Relaxed structures from a DFT study of these cases:
- N on O's site near the interface of amorphous HfO2 on amorphous InGaZn4O7
- N on O's site with added H near the interface of amorphous HfO2 on amorphous InGaZn4O7

They can include metastable forms and reference structures, such as a clean host or a free molecule. Learned potentials proposed many of the starting structures, and made any amorphous part.

A periodic cell (Ga11Hf40In11NO156Zn44, charge -1), relaxed in r2SCAN:
263
Lattice="11 0 0 0 11 0 0 0 26.5684" pbc="T T T"
O 4.383 8.608 0.142
O 10.941 7.106 0.552
O 2.946 6.469 0.67
In 1.458 2.506 0.85
O 6.77 8.961 0.911
O 9.714 9.487 0.867
Zn 7.341 7.102 1.118
Zn 0.153 10.774 1.059
O 6.177 5.542 1.316
Zn 5.906 1.785 1.42
O 1.279 4.47 1.484
Zn 2.864 8.36 1.468
O 1.864 9.959 1.479
O 5.169 10.973 1.513
In 7.989 10.502 1.585
O 10.856 1.564 2.023
Zn 4.433 6.016 1.974
Zn 3.327 0.059 2.148
Zn 10.171 7.923 2.179
O 7.804 1.437 2.31
O 2.629 1.858 2.473
Zn 5.539 9.14 2.513
O 5.402 3.237 2.564
O 8.904 4.125 2.67
Zn 6.927 4.362 2.701
Ga 9.301 2.361 2.776
O 8.429 7.258 2.777
O 4.244 7.797 2.879
Zn 1.481 5.179 3.224
O 3.464 5.416 3.609
O 0.128 6.524 3.634
O 7.056 9.955 3.569
Zn 0.992 1.851 3.716
In 3.748 3.212 3.737
O 10.274 9.189 3.896
O 4.013 10.584 3.992
In 9.05 5.719 4.118
Zn 5.811 0.252 4.372
O 1.734 3.531 4.439
O 9.976 1.888 4.509
Zn 8.226 8.717 4.474
O 7.097 4.89 4.616
Ga 3.626 7.038 4.622
O 2.208 8.367 4.558
Zn 10.165 10.952 4.717
Ga 0.421 7.97 4.752
O 5.048 2.068 5.023
O 1.295 0.308 5.077
Ga 2.765 10.04 5.159
Zn 6.386 3.371 5.489
O 8.299 7.21 5.661
O 5.079 7.392 5.695
O 10.068 4.97 5.841
Zn 1.064 4.701 5.924
Zn 9.585 3.08 6.108
Zn 6.548 6.15 6.106
O 8.898 10.402 6.078
O 2.409 6.112 6.232
O 6.042 10.856 6.363
Ga 1.208 1.366 6.631
O 0.112 7.952 6.556
O 7.794 2.436 6.717
Zn 5.394 8.997 6.731
Zn 4.707 1.302 6.763
Ga 7.711 0.521 6.944
O 0.482 3.009 6.911
O 5.368 4.511 6.867
O 3.345 9.514 6.863
In 9.487 6.591 7.325
Zn 10.214 9.586 7.34
O 2.878 1.141 7.381
Zn 3.721 5.292 7.459
Zn 1.993 7.663 7.553
O 0.114 0.312 7.675
O 7.645 5.543 7.935
O 6.378 8.358 8.329
In 6.607 3.678 8.43
Ga 2.706 10.477 8.448
O 5.27 2.037 8.472
Zn 0.64 3.875 8.736
O 10.759 5.609 8.675
O 9.4 8.427 8.709
O 7.753 0.312 8.752
O 2.624 4.144 8.836
O 3.513 6.908 8.807
O 1.481 9.126 8.794
Zn 3.351 2.379 9.207
Ga 0.264 0.915 9.425
Zn 4.659 8.367 9.416
In 6.795 6.483 9.602
O 4.225 10.26 9.582
Zn 5.721 0.657 9.737
O 2.071 0.802 9.819
O 10.635 2.561 9.759
In 7.714 9.391 9.785
O 5.39 4.914 10.003
In 10.94 8.935 10.255
Zn 8.338 1.409 10.406
O 7.402 3.158 10.42
In 3.331 5.523 10.409
O 10.145 10.864 10.375
Ga 10.404 5.852 10.462
O 8.479 6.176 10.829
O 6.051 8.017 10.835
O 4.209 2.012 10.987
O 0.635 7.156 10.959
O 6.941 0.014 11.098
Zn 5.618 3.391 11.373
O 8.94 8.88 11.489
In 3.342 10.955 11.515
Zn 8.557 4.29 11.643
Zn 10.84 2.692 11.765
N 10.499 4.552 11.756
O 1.612 9.8 11.935
O 2.498 4.487 11.983
O 3.717 6.909 12.089
Zn 2.048 7.934 12.148
Zn 9.425 10.629 12.229
O 9.119 1.582 12.293
Zn 2.815 2.61 12.384
Zn 8.329 7.354 12.5
Ga 5.181 7.954 12.543
O 4.734 9.746 12.6
Zn 6.401 10.792 12.939
O 1.054 1.801 12.978
Zn 0.354 5.521 13.147
O 5.174 3.991 13.184
O 3.739 0.966 13.436
O 6.558 7.043 13.406
O 8.177 4.118 13.603
Zn 3.466 5.114 13.573
Zn 1.051 10.871 13.665
O 6.565 1.605 13.8
Ga 8.293 2.283 13.831
O 1.356 7.114 13.77
O 9.533 6.687 13.924
O 10.207 9.992 13.882
Zn 6.492 5.106 13.965
Zn 10.733 8.159 14.344
O 7.149 9.599 14.306
O 2.967 3.215 14.419
Zn 4.082 10.273 14.595
Hf 4.827 2.251 14.674
O 4.51 8.221 14.743
O 10.914 4.271 14.771
O 2.177 9.744 14.883
Hf 1.144 2.698 14.973
O 9.292 1.541 15.196
Hf 9.251 5.263 15.379
O 3.112 5.767 15.407
Hf 2.568 7.723 15.398
Hf 8.735 10.35 15.369
Hf 6.497 7.862 15.522
O 0.971 0.88 15.632
O 7.233 5.911 15.629
O 4.765 0.684 16.013
O 5.11 3.766 16.052
O 8.458 8.364 16.125
O 0.635 7.945 16.16
O 8.174 3.784 16.282
O 7.529 0.46 16.57
O 10.241 10.011 16.619
O 1.846 3.31 16.828
Hf 1.301 10.282 16.864
O 5.343 6.548 17.033
O 5.864 9.089 17.029
Hf 3.388 4.638 17.084
Hf 8.72 2.075 17.228
O 9.784 6.039 17.166
O 2.883 8.76 17.185
Hf 6.575 4.721 17.393
Hf 10.078 8.047 17.461
Hf 5.829 0.059 17.67
O 1.935 0.683 18.104
O 10.239 3.514 18.088
Hf 4.439 7.909 18.196
O 10.132 1.029 18.306
O 2.944 6.202 18.316
O 7.223 2.841 18.35
Hf 0.902 2.299 18.514
O 4.858 4.255 18.508
O 0.31 9.389 18.649
O 7.654 5.811 18.777
O 8.737 8.652 18.93
O 7.463 0.254 19.034
O 4.699 9.868 18.971
O 5.065 1.476 19.217
Hf 9.544 5.103 19.2
O 2.284 3.771 19.268
O 0.283 6.843 19.353
Hf 9.341 10.597 19.571
O 5.61 7.407 19.837
Hf 4.164 3.212 20.091
Hf 1.833 5.655 20.088
Hf 7.185 1.968 20.322
Hf 7.637 7.665 20.294
O 8.624 3.627 20.396
Hf 1.044 8.744 20.372
O 0.608 1.975 20.524
O 2.744 7.559 20.611
O 2.372 10.289 20.572
Hf 4.331 10.95 20.564
O 10.924 4.659 20.75
O 8.964 1.107 20.856
O 8.966 6.394 20.95
O 5.875 3.394 21.119
O 10.857 10.322 21.06
O 3.311 1.647 21.199
O 3.571 5.004 21.199
O 8.326 9.501 21.299
O 6.137 0.501 21.443
Hf 9.996 2.726 21.571
Hf 4.668 7.352 21.672
Hf 1.561 0.694 21.842
O 4.69 9.42 21.898
O 10.937 7.973 22.075
O 6.689 7.959 22.164
O 1.392 5.931 22.32
Hf 10.208 5.878 22.475
O 7.839 2.513 22.681
O 5.727 5.861 22.656
Hf 6.577 10.016 22.716
Hf 9.861 9.85 22.849
O 10.822 1.138 22.953
O 1.728 3.256 22.968
Hf 6.529 4.047 22.977
O 1.633 9.71 23.019
Hf 2.952 4.679 23.149
O 10.289 3.922 23.211
O 8.263 5.468 23.446
O 3.55 7.262 23.37
Hf 1.52 7.701 23.47
O 4.612 3.466 23.636
O 8.262 10.868 23.569
O 2.337 0.988 23.794
O 8.815 8.249 23.789
Hf 7.09 7.056 24.1
O 5.71 0.58 24.242
Hf 0.531 2.457 24.488
O 10.945 6.704 24.484
O 6.039 8.872 24.509
Hf 7.746 1.495 24.658
O 10.765 9.655 24.737
Hf 4.048 1.87 24.855
Zn 9.127 4.128 24.905
O 2.449 5.66 24.875
O 7.169 3.566 24.981
Hf 1.826 10.418 25.014
O 9.533 2.083 25.114
O 5.579 6.1 25.264
O 2.131 8.397 25.294
Hf 3.895 7.153 25.484
O 2.386 2.898 25.595
Hf 9.834 8.082 25.646
O 10.975 4.094 25.748
O 3.65 0.012 25.768
O 8.175 6.98 25.914
O 0.8 0.869 26.055
Hf 5.551 10.172 26.066
O 7.278 0.38 26.323
Zn 5.896 4.388 26.276
O 5.096 2.591 26.377
Hf 1.082 5.631 26.415

A periodic cell (Ga11Hf40In11NO156Zn44, charge +1), relaxed in r2SCAN:
263
Lattice="11 0 0 0 11 0 0 0 26.5684" pbc="T T T"
O 4.424 8.613 0.048
O 2.971 6.469 0.599
O 10.965 7.133 0.567
In 1.475 2.557 0.842
O 6.782 8.988 0.897
O 9.708 9.508 0.903
Zn 0.108 10.837 1.024
Zn 7.325 7.122 1.102
O 6.156 5.564 1.31
Zn 2.847 8.397 1.289
O 1.873 10.014 1.256
O 1.308 4.522 1.444
Zn 5.86 1.815 1.451
O 5.161 10.991 1.511
In 7.979 10.54 1.587
Zn 4.39 6.006 1.933
O 10.829 1.605 2.013
Zn 3.298 0.069 2.109
Zn 10.148 7.94 2.192
O 7.758 1.476 2.299
O 2.582 1.856 2.483
Zn 5.539 9.187 2.46
O 5.328 3.268 2.594
O 8.86 4.148 2.66
Zn 6.882 4.357 2.68
Ga 9.266 2.384 2.761
O 8.392 7.279 2.788
O 4.204 7.868 2.753
Zn 1.432 5.241 3.182
O 3.404 5.507 3.618
O 7.018 9.986 3.579
Zn 0.933 1.85 3.728
In 3.667 3.243 3.747
O 0.073 6.543 3.679
O 10.218 9.201 3.921
O 3.912 10.602 3.986
In 8.982 5.724 4.108
Zn 5.715 0.244 4.379
O 1.649 3.573 4.38
Ga 3.631 7.206 4.441
Zn 8.171 8.704 4.447
O 9.906 1.898 4.506
O 7.023 4.874 4.599
O 2.152 8.396 4.606
Zn 10.079 10.961 4.739
Ga 0.363 7.992 4.801
O 4.926 2.094 5.074
O 1.201 0.329 5.165
Ga 2.694 10.085 5.208
Zn 6.288 3.377 5.492
O 8.146 7.21 5.679
O 4.961 7.46 5.656
Zn 0.93 4.71 5.825
O 9.94 4.983 5.854
Zn 6.412 6.195 5.967
Zn 9.474 3.083 6.097
O 8.895 10.428 6.168
O 5.976 10.86 6.356
O 2.164 6.018 6.475
O 10.959 8.001 6.582
Ga 1.087 1.369 6.722
O 7.7 2.425 6.738
Zn 4.564 1.234 6.776
Zn 5.296 9.016 6.772
O 0.381 3.033 6.888
O 5.385 4.647 6.911
O 3.331 9.683 6.906
Ga 7.637 0.505 6.956
In 9.381 6.623 7.31
O 2.75 1.194 7.495
Zn 3.689 5.372 7.467
Zn 10.186 9.652 7.488
Zn 1.61 7.39 7.815
O 10.98 0.46 7.884
O 7.783 5.415 8.149
O 6.288 8.291 8.334
In 6.558 3.625 8.408
O 5.178 2.007 8.476
Zn 0.802 4.106 8.481
Ga 2.567 10.451 8.509
O 10.925 5.852 8.618
O 7.609 0.225 8.764
O 9.355 8.424 8.816
O 1.308 9.089 8.841
O 2.681 4.156 8.911
O 3.4 6.912 8.929
Zn 3.29 2.338 9.217
Zn 4.603 8.342 9.451
Zn 5.701 0.538 9.608
Ga 0.177 1.125 9.622
In 6.781 6.425 9.642
O 4.112 10.241 9.627
O 10.664 2.981 9.703
In 7.643 9.323 9.82
O 1.958 0.805 9.921
O 5.386 4.876 10.073
O 7.244 2.933 10.364
Ga 10.327 5.755 10.36
In 10.89 8.936 10.428
O 10.033 0.038 10.493
Zn 8.217 1.231 10.544
In 3.344 5.478 10.485
N 10.343 3.865 10.905
O 8.521 6.039 10.925
O 6.074 7.977 10.85
O 4.01 2.103 11.065
O 6.814 10.932 11.121
O 0.44 6.964 11.228
Zn 5.542 3.295 11.386
Zn 8.391 4.076 11.432
O 8.963 8.895 11.529
In 3.306 10.977 11.56
O 1.55 9.719 11.885
O 2.223 4.619 12.099
O 3.766 6.846 12.125
Zn 2.145 7.934 12.164
Zn 2.659 2.67 12.381
Zn 10.581 2.733 12.45
Zn 9.405 10.625 12.365
O 8.979 1.538 12.475
Zn 8.41 7.324 12.512
Ga 5.213 7.935 12.589
O 4.697 9.705 12.596
O 1.044 1.679 13.014
Zn 0.636 5.587 12.996
Zn 6.369 10.772 12.997
O 5.119 3.997 13.177
O 8.188 4.066 13.399
O 6.639 7.031 13.386
O 3.714 0.896 13.479
Zn 3.476 5.088 13.64
Zn 1.084 10.783 13.731
O 6.496 1.609 13.85
Zn 6.517 5.089 13.839
O 9.723 6.55 13.772
O 1.492 7.168 13.805
O 10.265 9.901 13.93
Ga 8.195 2.286 14.066
O 10.873 4.074 14.256
O 7.218 9.58 14.295
O 2.905 3.17 14.37
Zn 10.802 8.065 14.396
Zn 4.107 10.236 14.614
Hf 4.759 2.219 14.701
O 4.588 8.167 14.713
O 2.228 9.688 14.903
Hf 1.127 2.616 15.029
O 9.42 1.474 15.23
Hf 9.268 5.149 15.213
Hf 8.817 10.256 15.419
O 3.105 5.714 15.456
O 7.312 5.824 15.528
Hf 2.666 7.689 15.453
Hf 6.58 7.813 15.514
O 1.038 0.798 15.662
O 4.752 0.665 16.044
O 8.168 3.587 16.043
O 5.064 3.738 16.062
O 8.55 8.254 16.067
O 0.724 7.9 16.194
O 7.549 0.438 16.484
O 10.292 9.913 16.716
O 1.808 3.311 16.794
O 9.854 5.908 16.927
Hf 1.363 10.212 16.919
O 5.449 6.571 16.975
O 5.957 9.091 17.006
Hf 3.386 4.623 17.158
O 2.997 8.786 17.189
Hf 8.757 1.99 17.261
Hf 6.626 4.689 17.318
Hf 10.183 7.89 17.497
Hf 5.879 0.066 17.641
O 10.249 3.446 18.01
O 1.997 0.653 18.132
Hf 4.56 7.926 18.178
O 10.233 0.972 18.299
O 7.309 2.938 18.308
O 3.012 6.255 18.317
Hf 0.937 2.256 18.511
O 4.938 4.315 18.496
O 7.763 5.82 18.635
O 0.485 9.226 18.694
O 7.591 0.389 18.923
O 8.812 8.655 18.894
O 4.799 9.886 18.981
Hf 9.6 5.054 19.127
O 0.172 6.592 19.1
O 5.155 1.514 19.191
O 2.355 3.815 19.162
Hf 9.388 10.586 19.584
O 5.675 7.394 19.825
Hf 4.234 3.261 20.076
Hf 1.824 5.667 20.055
Hf 7.253 2.026 20.313
Hf 7.709 7.679 20.271
O 8.681 3.636 20.386
O 0.665 2.017 20.51
Hf 1.187 8.902 20.487
Hf 4.433 0.017 20.56
O 2.742 7.553 20.64
O 10.964 4.649 20.741
O 2.47 10.396 20.661
O 9.012 1.134 20.838
O 8.99 6.373 20.912
O 5.935 3.45 21.097
O 10.904 10.401 21.059
O 3.409 1.722 21.193
O 3.546 4.956 21.193
O 8.38 9.52 21.257
O 6.236 0.532 21.411
Hf 10.042 2.748 21.577
Hf 4.727 7.386 21.669
Hf 1.638 0.83 21.899
O 4.783 9.453 21.858
O 10.991 7.961 22.026
O 6.763 7.968 22.141
O 1.411 5.901 22.309
Hf 10.219 5.893 22.453
O 5.747 5.893 22.634
O 7.867 2.552 22.665
Hf 6.677 10.02 22.675
O 1.7 3.12 22.878
Hf 9.977 9.89 22.888
O 10.85 1.153 22.971
Hf 6.543 4.08 22.978
O 1.538 9.711 23.03
Hf 2.898 4.58 23.111
O 10.311 3.951 23.215
O 8.289 5.494 23.435
O 3.605 7.381 23.357
Hf 1.562 7.674 23.46
O 8.335 10.901 23.537
O 4.617 3.478 23.613
O 2.421 0.94 23.82
O 8.89 8.278 23.774
Hf 7.15 7.093 24.092
O 5.747 0.626 24.228
Hf 0.507 2.471 24.52
O 10.973 6.73 24.488
O 6.132 8.922 24.469
Hf 7.764 1.507 24.636
O 2.459 5.691 24.779
O 10.764 9.739 24.821
Hf 4.083 1.884 24.863
Zn 9.132 4.16 24.903
O 7.182 3.579 24.97
O 9.541 2.113 25.133
Hf 1.853 10.419 25.078
O 5.64 6.115 25.234
O 2.127 8.385 25.295
Hf 3.945 7.139 25.421
O 2.392 2.956 25.539
O 10.979 4.131 25.741
Hf 9.865 8.119 25.662
O 3.696 0.042 25.788
O 8.201 7.024 25.916
Hf 5.592 10.196 26.028
O 0.824 0.934 26.053
O 7.312 0.388 26.299
Zn 5.92 4.407 26.265
O 5.098 2.628 26.398
Hf 1.099 5.679 26.359

A periodic cell (Ga11Hf40In11NO156Zn44, charge +2, net moment 1 μB), relaxed in r2SCAN:
263
Lattice="11 0 0 0 11 0 0 0 26.5684" pbc="T T T"
O 4.434 8.616 0.028
O 2.976 6.472 0.584
O 10.973 7.137 0.567
In 1.498 2.548 0.834
O 6.8 8.996 0.875
O 9.715 9.515 0.894
Zn 0.12 10.838 1.013
Zn 7.328 7.126 1.087
Zn 2.84 8.402 1.241
O 6.165 5.565 1.302
O 1.87 10.013 1.297
Zn 5.865 1.816 1.435
O 1.326 4.517 1.423
O 5.163 10.993 1.507
In 7.99 10.555 1.568
Zn 4.393 5.999 1.905
O 10.841 1.604 2.006
Zn 3.307 0.058 2.121
Zn 10.153 7.954 2.18
O 7.764 1.482 2.294
Zn 5.561 9.201 2.429
O 2.594 1.849 2.483
O 5.33 3.266 2.587
O 8.867 4.145 2.65
Zn 6.891 4.345 2.657
O 4.228 7.882 2.705
Ga 9.279 2.382 2.751
O 8.401 7.283 2.78
Zn 1.454 5.256 3.144
O 3.409 5.527 3.617
O 7.026 9.991 3.573
Zn 0.943 1.829 3.717
In 3.674 3.242 3.738
O 0.082 6.519 3.703
O 10.225 9.193 3.921
O 3.914 10.586 4.004
In 8.977 5.718 4.089
O 1.651 3.567 4.348
Zn 5.717 0.233 4.382
Ga 3.676 7.251 4.371
Zn 8.171 8.694 4.42
O 9.913 1.892 4.501
O 7.016 4.872 4.579
O 2.164 8.367 4.641
Zn 10.077 10.955 4.736
Ga 0.364 7.986 4.802
O 4.929 2.097 5.079
O 1.203 0.322 5.179
Ga 2.692 10.076 5.222
Zn 6.295 3.377 5.482
Zn 0.866 4.687 5.724
O 8.131 7.21 5.672
O 4.937 7.456 5.661
O 9.902 4.969 5.848
Zn 6.397 6.202 5.918
Zn 9.469 3.062 6.093
O 8.904 10.432 6.178
O 5.972 10.855 6.366
O 10.957 7.994 6.585
Ga 1.089 1.371 6.732
O 7.697 2.42 6.747
O 2.038 5.852 6.687
Zn 4.57 1.244 6.78
Zn 5.293 9.01 6.781
O 0.37 3.028 6.907
O 5.415 4.668 6.919
O 3.329 9.665 6.92
Ga 7.636 0.497 6.962
In 9.366 6.621 7.294
O 2.755 1.186 7.505
Zn 3.723 5.372 7.484
Zn 10.181 9.643 7.492
O 10.976 0.461 7.897
Zn 1.587 7.389 7.851
O 7.828 5.393 8.207
Zn 0.949 4.281 8.308
O 6.288 8.28 8.344
In 6.578 3.622 8.407
O 5.194 2.009 8.49
Ga 2.579 10.436 8.511
O 10.887 5.871 8.63
O 7.606 0.217 8.772
O 9.358 8.424 8.838
O 3.414 6.91 8.947
O 1.297 9.093 8.855
O 2.74 4.139 8.955
Zn 3.304 2.319 9.23
Zn 4.61 8.337 9.474
Zn 5.702 0.514 9.596
Ga 0.206 1.081 9.628
In 6.778 6.425 9.637
O 4.117 10.232 9.635
O 10.866 3.061 9.774
In 7.641 9.317 9.829
O 1.974 0.792 9.93
O 5.414 4.861 10.095
O 7.302 2.946 10.378
Ga 10.316 5.789 10.356
O 10.012 0.094 10.531
In 3.364 5.474 10.505
In 10.893 8.939 10.456
Zn 8.196 1.213 10.577
N 10.472 3.804 10.844
O 6.092 7.96 10.87
O 8.543 5.982 10.968
O 4.004 2.09 11.087
O 6.799 10.922 11.13
O 0.428 6.953 11.249
Zn 5.526 3.273 11.39
Zn 8.238 4.136 11.533
O 8.97 8.893 11.536
In 3.314 10.965 11.572
O 1.544 9.708 11.877
O 2.165 4.616 12.079
O 3.768 6.832 12.14
Zn 2.158 7.936 12.185
Zn 2.609 2.664 12.366
Zn 9.377 10.629 12.397
O 8.896 1.533 12.543
Zn 10.454 2.698 12.518
Zn 8.409 7.345 12.553
Ga 5.215 7.925 12.619
O 4.701 9.697 12.598
O 0.991 1.683 12.979
Zn 0.624 5.607 13.037
Zn 6.364 10.778 13.017
O 5.092 3.996 13.172
O 8.158 4.066 13.434
O 6.644 7.011 13.401
O 3.664 0.869 13.494
Zn 3.44 5.073 13.632
Zn 1.092 10.783 13.734
O 9.726 6.548 13.793
O 1.497 7.171 13.815
O 6.457 1.616 13.872
Zn 6.46 5.082 13.896
O 10.271 9.894 13.93
Ga 8.146 2.294 14.194
O 10.831 4.055 14.202
O 2.862 3.161 14.347
O 7.242 9.569 14.276
Zn 10.814 8.069 14.423
Zn 4.091 10.219 14.625
Hf 4.712 2.209 14.708
O 4.593 8.158 14.708
O 2.217 9.652 14.9
Hf 1.087 2.598 15.022
Hf 9.25 5.142 15.223
O 9.466 1.464 15.261
O 3.093 5.697 15.444
Hf 8.829 10.248 15.423
O 7.307 5.811 15.549
Hf 2.667 7.674 15.48
Hf 6.582 7.813 15.528
O 1.077 0.776 15.634
O 4.727 0.658 16.049
O 8.141 3.527 15.993
O 5.042 3.733 16.056
O 8.552 8.246 16.068
O 0.73 7.857 16.213
O 7.535 0.447 16.441
O 10.314 9.891 16.702
O 1.77 3.316 16.771
O 9.835 5.888 16.934
Hf 1.376 10.213 16.93
O 5.441 6.587 16.97
O 5.96 9.101 17
Hf 3.362 4.618 17.154
O 3.003 8.806 17.195
Hf 8.751 1.961 17.3
Hf 6.607 4.694 17.336
Hf 10.188 7.88 17.509
Hf 5.879 0.079 17.629
O 10.227 3.431 18.015
O 2.008 0.669 18.121
Hf 4.562 7.937 18.183
O 10.259 0.95 18.287
O 7.323 2.985 18.317
O 2.998 6.266 18.287
Hf 0.934 2.262 18.506
O 4.926 4.332 18.487
O 7.751 5.84 18.639
O 0.485 9.228 18.703
O 7.634 0.455 18.869
O 8.806 8.671 18.883
O 4.818 9.898 18.977
O 2.355 3.824 19.134
Hf 9.587 5.052 19.129
O 0.162 6.587 19.086
O 5.17 1.525 19.18
Hf 9.403 10.586 19.59
O 5.673 7.398 19.821
Hf 1.819 5.672 20.043
Hf 4.234 3.269 20.071
Hf 7.258 2.046 20.322
Hf 7.709 7.682 20.259
O 8.681 3.652 20.404
O 0.671 2.026 20.502
Hf 1.201 8.914 20.497
Hf 4.442 0.029 20.553
O 2.75 7.556 20.618
O 10.968 4.652 20.731
O 2.48 10.411 20.65
O 9.021 1.146 20.829
O 8.997 6.383 20.901
O 5.932 3.468 21.088
O 10.911 10.413 21.058
O 3.416 1.734 21.182
O 3.531 4.949 21.182
O 8.385 9.531 21.246
O 6.252 0.535 21.392
Hf 10.055 2.755 21.575
Hf 4.73 7.402 21.666
Hf 1.645 0.842 21.893
O 4.789 9.466 21.851
O 10.994 7.968 22.023
O 6.769 7.975 22.13
O 1.41 5.909 22.299
Hf 10.217 5.9 22.445
O 5.738 5.904 22.628
O 7.85 2.552 22.654
Hf 6.685 10.024 22.665
O 1.688 3.117 22.866
Hf 9.981 9.899 22.885
O 10.855 1.157 22.969
Hf 6.54 4.093 22.972
O 1.548 9.712 23.014
Hf 2.889 4.576 23.1
O 10.307 3.959 23.211
O 3.602 7.401 23.348
O 8.285 5.502 23.421
Hf 1.559 7.676 23.462
O 8.338 10.908 23.531
O 4.614 3.486 23.604
O 2.445 0.94 23.801
O 8.894 8.286 23.77
Hf 7.157 7.102 24.085
O 5.746 0.631 24.219
Hf 0.499 2.479 24.52
O 10.972 6.731 24.487
O 6.137 8.93 24.457
Hf 7.763 1.517 24.623
O 2.458 5.702 24.763
O 10.774 9.74 24.809
Hf 4.088 1.889 24.854
Zn 9.128 4.173 24.901
O 7.183 3.587 24.96
O 9.539 2.118 25.128
Hf 1.861 10.427 25.052
O 5.648 6.12 25.226
O 2.129 8.394 25.296
Hf 3.953 7.142 25.403
O 2.389 2.963 25.523
O 10.972 4.14 25.734
Hf 9.87 8.123 25.657
O 3.695 0.049 25.787
O 8.21 7.022 25.907
O 0.834 0.933 26.042
Hf 5.594 10.204 26.012
O 7.304 0.406 26.293
Zn 5.924 4.412 26.254
Hf 1.099 5.681 26.345
O 5.097 2.637 26.392
